Relaxed structures from a DFT study of the aqueous equilibrium [Ca(NH3)(H2O)7]²⁺ ⇌ [Ca(NH3)(OH)(H2O)5]⁺ + H2O + H⁺

They can include metastable forms and fragments. Learned potentials proposed many of the starting structures.

A dissolved species (1 Ca, 17 H, 1 N and 7 O atoms, charge +2, singlet), relaxed in B3LYP-D4 in a continuum of water:
26
pbc="F F F"
Ca -0.004 0.036 0.012
N 0.004 -2.499 -0.199
H 0.467 -2.967 0.584
H -0.937 -2.898 -0.25
H 0.486 -2.817 -1.044
O 1.89 -0.386 -1.557
O 1.98 -0.36 1.411
O 0.032 1.882 1.712
O 0.513 2.136 -1.192
O -0.995 -0.857 2.111
O -1.049 -0.337 -2.227
O -2.323 0.872 0.01
H 1.986 -0.179 2.363
H 2.493 -1.131 -1.413
H -2.662 1.403 -0.726
H 0.892 2.17 2.054
H 0.16 2.973 -0.854
H -1.959 -0.668 -2.279
H -1.39 -0.232 2.738
H 2.868 -0.124 1.101
H -0.552 -0.871 -2.865
H 0.394 2.183 -2.153
H -0.454 2.702 1.539
H 2.463 0.353 -1.813
H -2.729 1.251 0.805
H -1.573 -1.635 2.132

A dissolved species (1 Ca, 15 H, 1 N and 6 O atoms, charge +2, singlet), relaxed in B3LYP-D4 in a continuum of water:
23
pbc="F F F"
Ca 0.001 -0.046 -0.01
N 0.144 2.461 0.269
H -0.773 2.911 0.33
H 0.647 2.735 1.117
H 0.63 2.922 -0.505
O 0.907 -1.564 -1.678
O -1.219 0.391 2.035
O 0.718 -1.876 1.417
O -1.862 -1.588 -0.294
O 2.376 0.419 0.088
O -1.115 0.827 -1.969
H 1.679 -1.352 -2.225
H 0.335 -2.108 -2.241
H -1.055 1.133 2.638
H -1.585 -0.314 2.591
H 0.801 -1.796 2.38
H 1.397 -2.516 1.154
H -2.049 -2.28 0.359
H -2.73 -1.299 -0.616
H 3.056 -0.267 0
H 2.806 1.244 -0.184
H -1.546 1.693 -2.031
H -1.561 0.27 -2.625

A dissolved species (1 Ca, 13 H, 1 N and 5 O atoms, charge +2, singlet), relaxed in B3LYP-D4 in a continuum of water:
20
pbc="F F F"
Ca 0.017 0.104 -0.054
N -0.388 -2.079 1.064
H -0.197 -2.881 0.455
H 0.192 -2.218 1.896
H -1.356 -2.193 1.377
O 0.417 2.2 -1.089
O 2.366 -0.072 0.213
O 0.177 -1.024 -2.127
O -0.179 1.123 2.07
O -2.286 0.485 -0.458
H -0.248 2.809 -1.448
H 0.354 -0.635 -2.997
H -2.788 0.247 -1.253
H 3 -0.443 -0.42
H -0.08 2.063 2.285
H 0.103 -1.979 -2.276
H 2.895 0.238 0.963
H -2.912 0.949 0.119
H -0.361 0.678 2.912
H 1.274 2.63 -1.232

A dissolved species (1 Ca, 17 H, 1 N and 7 O atoms, charge +2, singlet), relaxed in B3LYP-D4 in a continuum of water:
26
pbc="F F F"
Ca 0.032 0.021 -0.044
N -1.08 2.259 0.435
H -0.688 3.014 -0.134
H -0.973 2.558 1.407
H -2.086 2.26 0.248
O -0.08 -2.044 -1.465
O 1.822 1.463 0.924
O -1.013 0.768 -2.177
O -2.263 -0.842 0.172
O 1.86 0.252 -1.686
O -0.45 -0.068 2.401
O 1.498 -1.671 1.009
H 0.742 -2.487 -1.729
H -0.675 -2.762 -1.199
H 1.723 1.71 1.856
H 2.754 1.21 0.833
H -1.028 0.135 -2.911
H -1.893 1.173 -2.18
H -2.721 -1.291 -0.556
H -2.558 -1.296 0.976
H 2.786 0.15 -1.42
H 1.799 -0.173 -2.555
H -1.271 0.306 2.757
H -0.332 -0.906 2.874
H 2.125 -1.428 1.707
H 1.969 -2.313 0.457

A dissolved species with 12 outer waters (1 Ca, 41 H, 1 N and 19 O atoms, charge +2, singlet), relaxed in B3LYP-D4 in a continuum of water:
62
pbc="F F F"
Ca -0.559 -1.117 0.221
N -0.911 -3.648 0.071
H -0.607 -4.158 0.902
H -1.902 -3.866 -0.052
H -0.425 -4.079 -0.719
O 1.455 -1.933 -1.064
O 1.037 -2.083 2.02
O 0.256 0.723 1.775
O 0.348 0.853 -1.135
O -2.123 -1.662 2.054
O -1.795 -1.563 -1.88
O -2.512 0.407 0.112
H 0.591 -2.071 2.894
H 1.828 -2.739 -0.634
H -2.65 0.819 -0.763
H 1.224 0.62 1.916
H 0.009 1.69 -0.752
H -2.231 -0.76 -2.233
H -2.765 -0.956 2.225
H 1.792 -1.461 2.108
H -1.175 -1.842 -2.587
H 0.154 0.885 -2.104
H 0.131 1.608 1.36
H 2.173 -1.264 -1.046
H -2.629 1.116 0.782
H -1.683 -1.822 2.919
O 2.901 -0.025 1.903
H 3.122 0.168 0.959
H 3.63 0.315 2.441
O -0.485 2.998 0.441
H -1.311 3.015 0.967
H -0.034 3.864 0.579
O 2.243 -4.049 0.529
H 1.842 -3.48 1.228
H 3.185 -4.094 0.749
O -0.223 0.721 -3.798
H 0.295 1.241 -4.456
H 0.027 -0.223 -3.911
O 0.797 5.418 0.79
H 1.146 5.765 -0.046
H 1.574 5.352 1.368
O -2.652 2.337 2.108
H -2.263 1.927 2.913
H -3.487 2.742 2.388
O -1.128 0.949 4.06
H -0.688 1.568 4.662
H -0.533 0.884 3.264
O 2.972 0.363 -0.782
H 2.065 0.727 -0.959
H 3.579 0.815 -1.386
O 0.374 -1.985 -3.562
H 0.652 -2.708 -4.143
H 0.895 -2.072 -2.726
O 1.162 2.233 -5.649
H 1.187 3.17 -5.395
H 2.095 1.982 -5.737
O -2.686 1 -2.655
H -3.425 1.119 -3.269
H -1.864 1.031 -3.2
O -0.554 -1.755 4.313
H -0.738 -0.799 4.469
H -0.705 -2.211 5.154

A dissolved species with 12 outer waters (1 Ca, 39 H, 1 N and 18 O atoms, charge +2, singlet), relaxed in B3LYP-D4 in a continuum of water:
59
pbc="F F F"
Ca 0.014 0.491 -0.265
N -0.058 3.01 -0.302
H -1.005 3.369 -0.166
H 0.522 3.44 0.422
H 0.269 3.396 -1.191
O 1.092 -0.787 -2.088
O -0.804 1.076 1.992
O 0.726 -1.43 1.147
O -2.076 -0.817 -0.095
O 2.344 1.157 -0.056
O -1.318 1.074 -2.268
H 1.751 -0.192 -2.52
H 0.444 -1.037 -2.79
H -0.079 1.387 2.589
H -1.165 0.271 2.417
H 1.34 -1.172 1.874
H 1.239 -2.078 0.617
H -2.22 -1.144 0.817
H -2.827 -0.213 -0.304
H 3.004 0.48 0.222
H 2.517 1.957 0.501
H -2.24 1.234 -1.975
H -1.365 0.325 -2.899
O -1.635 -1.554 2.529
H -0.757 -1.808 2.163
H -1.868 -2.218 3.194
O -2.118 -2.918 -1.911
H -2.152 -2.214 -1.222
H -3.053 -3.179 -2.069
O 4.037 -0.887 0.684
H 3.621 -1.623 0.172
H 4.981 -0.894 0.464
O 2.577 3.326 1.578
H 2.204 2.862 2.367
H 3.468 3.603 1.84
O -3.705 1.262 -0.809
H -4.655 1.315 -0.99
H -3.533 1.848 -0.026
O 2.434 -2.65 -0.654
H 2.569 -3.521 -1.056
H 1.979 -2.088 -1.331
O 1.394 1.748 3.468
H 1.337 1.959 4.412
H 1.897 0.898 3.404
O 2.875 1.193 -2.769
H 3.794 0.944 -2.946
H 2.828 1.34 -1.795
O -4.735 -3.719 -2.457
H -5.214 -4.039 -1.676
H -5.286 -2.997 -2.798
O -2.922 2.725 1.347
H -3.551 2.771 2.083
H -2.174 2.171 1.677
O -1.023 -1.286 -3.723
H -1.058 -1.582 -4.644
H -1.487 -1.976 -3.173
O 2.625 -0.638 2.997
H 2.89 -1.247 3.703
H 3.308 -0.723 2.288

A dissolved species (1 Ca, 12 H, 1 N and 5 O atoms, charge +1, singlet), relaxed in B3LYP-D4 in a continuum of water:
19
pbc="F F F"
Ca -0.12 -0.375 -0.072
N 2.34 -0.013 -0.437
H 2.825 -0.863 -0.739
H 2.536 0.69 -1.155
H 2.829 0.303 0.406
O 0.194 -0.721 2.28
O 0.007 1.98 0.507
O -2.457 0.031 0.456
O -0.641 0.418 -2.275
O -0.205 -2.47 -0.599
H -2.858 -0.242 1.296
H -0.733 2.546 0.775
H 0.206 -1.569 2.751
H -0.274 -3.407 -0.814
H -0.841 -0.118 -3.056
H -0.714 1.341 -2.564
H 0.782 2.561 0.476
H -3.167 -0.049 -0.201
H 0.291 -0.041 2.964

A dissolved species (1 Ca, 10 H, 1 N and 4 O atoms, charge +1, singlet), relaxed in B3LYP-D4 in a continuum of water:
16
pbc="F F F"
Ca 0.392 0.108 -0.09
N -1.268 -1.254 -1.338
H -0.864 -2.118 -1.712
H -2.06 -1.548 -0.757
H -1.677 -0.766 -2.14
O -0.613 2.073 -0.995
O 2.298 0.232 -1.032
O -0.106 1.117 2.001
O 0.799 -1.842 1.231
H 1.678 -2.112 1.539
H 0.064 0.74 2.879
H 3.172 0.356 -1.417
H -1.496 2.417 -0.789
H 0.172 -2.258 1.845
H -0.366 2.038 2.156
H -0.126 2.819 -1.379

A dissolved species (1 Ca, 12 H, 1 N and 5 O atoms, charge +1, singlet), relaxed in B3LYP-D4 in a continuum of water:
19
pbc="F F F"
Ca 0.346 -0.192 0.049
N -0.366 1.29 1.95
H -0.065 0.942 2.865
H -1.382 1.397 2.009
H 0.011 2.239 1.874
O 2.126 -1.021 0.954
O -1.373 -1.66 0.899
O 0.39 -1.675 -1.85
O -1.465 0.812 -1.235
O 1.505 1.596 -1.066
H 2.956 -1.39 1.273
H -1.428 -2.596 0.652
H -1.698 -1.617 1.812
H -0.282 -1.726 -2.547
H 0.929 -2.475 -1.949
H -2.406 0.613 -1.112
H -1.442 1.692 -1.64
H 2.471 1.667 -1.111
H 1.175 2.104 -1.824

A dissolved species with 12 outer waters (1 Ca, 36 H, 1 N and 17 O atoms, charge +1, singlet), relaxed in B3LYP-D4 in a continuum of water:
55
pbc="F F F"
Ca 0.514 -0.323 -0.775
N 2.843 -0.452 -1.66
H 3.19 -1.408 -1.772
H 2.941 -0.002 -2.579
H 3.51 0.018 -1.042
O 1.319 -0.068 1.486
O 0.933 2.122 -0.822
O -1.762 0.234 -0.122
O -0.428 -0.084 -2.98
O 0.104 -2.544 -0.652
H -2.033 -0.125 0.756
H 0.211 2.578 -0.333
H 1.483 -0.898 2.004
H 0.778 -3.217 -0.821
H -1.401 -0.215 -2.959
H -0.258 0.804 -3.36
H 1.758 2.273 -0.295
H -2.404 -0.088 -0.799
H 0.807 0.516 2.08
O -2.209 -3.271 -1.681
H -1.297 -3.015 -1.325
H -2.664 -3.641 -0.894
O 1.964 3.463 2.935
H 2.418 3.387 3.788
H 1.191 2.86 3.005
O -1.318 2.815 0.611
H -1.692 1.968 0.265
H -1.993 3.496 0.474
O 3.113 2.065 0.841
H 2.754 1.192 1.1
H 2.829 2.644 1.587
O -1.969 -0.528 2.488
H -2.77 -0.475 3.03
H -1.404 0.229 2.765
O -3.02 -0.811 -2.29
H -3.914 -0.766 -2.658
H -2.829 -1.776 -2.101
O -3.134 -4.262 0.82
H -3.896 -3.792 1.191
H -2.343 -3.835 1.238
O 0.691 2.394 -3.521
H 0.815 2.476 -2.543
H 0.387 3.258 -3.834
O 1.618 -2.449 2.768
H 1.607 -2.406 3.736
H 0.715 -2.764 2.509
O -0.861 -2.996 1.739
H -1.249 -2.139 2.02
H -0.488 -2.823 0.807
O 2.907 1.019 -4.442
H 3.669 1.617 -4.478
H 2.152 1.589 -4.167
O -0.35 1.776 2.925
H -0.785 2.274 2.188
H -0.748 2.103 3.747

A dissolved species with 12 outer waters (1 Ca, 40 H, 1 N and 19 O atoms, charge +1, singlet), relaxed in B3LYP-D4 in a continuum of water:
61
pbc="F F F"
Ca 0.95 -0.071 -0.359
N 3.276 -0.524 0.507
H 3.373 -1.491 0.825
H 3.99 -0.397 -0.215
H 3.556 0.065 1.294
O 0.565 0.135 2.161
O 1.648 2.259 0.256
O -1.398 0.481 -0.223
O 0.523 1.423 -2.312
O 1.596 -1.441 -2.134
H -1.893 0.063 0.518
H 0.807 2.758 0.356
H 0.296 -0.713 2.57
H 2.128 -1.073 -2.852
H 0.301 1.029 -3.185
H 1.292 2.009 -2.468
H 2.065 2.26 1.153
H -1.923 0.293 -1.04
H -0.149 0.757 2.433
O -0.742 -2.036 -3.135
H 0.175 -1.823 -2.741
H -1.138 -2.694 -2.527
O 0.241 -2.4 0.291
H 0.992 -2.968 -0.009
H -0.547 -2.769 -0.181
O 2.863 2.973 -2.082
H 2.809 3.927 -2.242
H 2.546 2.847 -1.156
O 2.597 1.903 2.802
H 2.161 2.577 3.369
H 1.957 1.157 2.764
O -0.149 0.222 -4.756
H -0.895 0.652 -5.2
H -0.51 -0.62 -4.414
O -2.732 -0.59 1.986
H -2.51 0.249 2.441
H -2.091 -1.244 2.344
O -1.54 1.809 2.898
H -1.487 2.31 3.725
H -1.445 2.464 2.168
O -0.657 -2.277 2.799
H -0.554 -3.043 3.381
H -0.281 -2.528 1.916
O 2.404 -3.563 -0.94
H 2.171 -4.342 -1.466
H 2.161 -2.753 -1.52
O -1.929 -3.457 -1.002
H -2.725 -2.937 -0.718
H -2.121 -4.383 -0.796
O -3.96 -1.762 -0.337
H -3.706 -1.167 -1.074
H -3.643 -1.31 0.471
O -1.015 3.078 0.53
H -1.274 2.214 0.121
H -1.511 3.763 0.058
O -2.734 -0.309 -2.43
H -2.004 -0.884 -2.78
H -2.963 0.31 -3.139
O 1.308 3.866 4.322
H 0.541 4.197 3.827
H 0.932 3.518 5.146
